Relaxed structures: Fm-3m Ag(111) on R3m MoS2(0001)

4 cells of Ag(111) on 3 of MoS2(0001), with [1-10] along [10-10]; the film is strained by −4.7% and −4.7% in the plane and +3.9% along its normal. The learned potential PET-MAD placed the film on the substrate, for up to three pairs of terminations. DFT then relaxed up to 6 Å on each side of the interface, with the rest of the substrate held and the rest of the film rigid, and the same atoms of each slab alone.

The interface (Ag20Mo12S24), relaxed in r2SCAN+rVV10:
56
Lattice="0 5.5037 0 -4.7663 -2.7519 0 0 0 48" pbc="T T F"
S -3.18 -1.825 6.976
S -1.591 0.926 6.976
S -0.002 3.678 6.976
Mo -3.18 0.008 8.53
Mo -0.003 0.008 8.53
Mo -1.591 2.76 8.53
S -3.179 -1.824 10.084
S -1.591 0.927 10.084
S -0.002 3.679 10.084
S -3.178 0 13.119
S 0 0 13.119
S -1.589 2.752 13.119
Mo -1.589 -0.917 14.673
Mo -3.178 1.835 14.673
Mo 0 1.835 14.673
S -3.178 0 16.228
S 0 0 16.228
S -1.589 2.752 16.228
S -1.589 -0.917 19.322
S -3.178 1.835 19.322
S 0 1.835 19.322
Mo -3.178 -1.835 20.876
Mo -1.589 0.917 20.876
Mo 0 3.669 20.876
S -1.589 -0.917 22.431
S -3.178 1.835 22.431
S 0 1.835 22.431
S -1.585 0.914 25.461
S -3.181 3.666 25.461
S 0 3.672 25.462
Mo -3.177 -0.001 27.011
Mo -4.765 2.75 27.02
Mo -1.588 2.751 27.01
S -4.764 0.9 28.581
S -1.598 0.922 28.58
S -3.163 3.674 28.581
Ag -2.418 -1.346 31.266
Ag -0.024 0.041 31.312
Ag -2.393 1.407 31.266
Ag -0.02 2.808 31.264
Ag -3.992 -1.325 33.705
Ag -1.611 0.043 33.706
Ag -3.987 1.423 33.705
Ag -1.607 2.798 33.692
Ag -3.202 0.037 36.127
Ag -0.819 1.413 36.127
Ag -3.202 2.789 36.127
Ag -0.819 4.165 36.127
Ag -2.408 -1.342 38.563
Ag -0.025 0.034 38.563
Ag -2.408 1.41 38.563
Ag -0.025 2.786 38.563
Ag -3.998 -1.339 41.03
Ag -1.615 0.037 41.03
Ag -3.998 1.413 41.03
Ag -1.615 2.789 41.03

The strained slab of Fm-3m Ag(111) alone (Ag20), relaxed in r2SCAN+rVV10:
20
Lattice="0 5.5037 0 -4.7663 -2.7519 0 0 0 23.04" pbc="T T F"
Ag -2.402 -1.329 6.615
Ag -0.018 0.048 6.62
Ag -2.403 1.42 6.622
Ag -0.021 2.799 6.62
Ag -3.987 -1.329 9.086
Ag -1.604 0.046 9.085
Ag -3.988 1.42 9.086
Ag -1.607 2.797 9.086
Ag -3.196 0.045 11.522
Ag -0.813 1.421 11.522
Ag -3.196 2.797 11.522
Ag -0.813 4.173 11.522
Ag -2.402 -1.334 13.958
Ag -0.019 0.041 13.958
Ag -2.402 1.417 13.958
Ag -0.019 2.793 13.958
Ag -3.992 -1.332 16.425
Ag -1.609 0.044 16.425
Ag -3.992 1.42 16.425
Ag -1.609 2.796 16.425
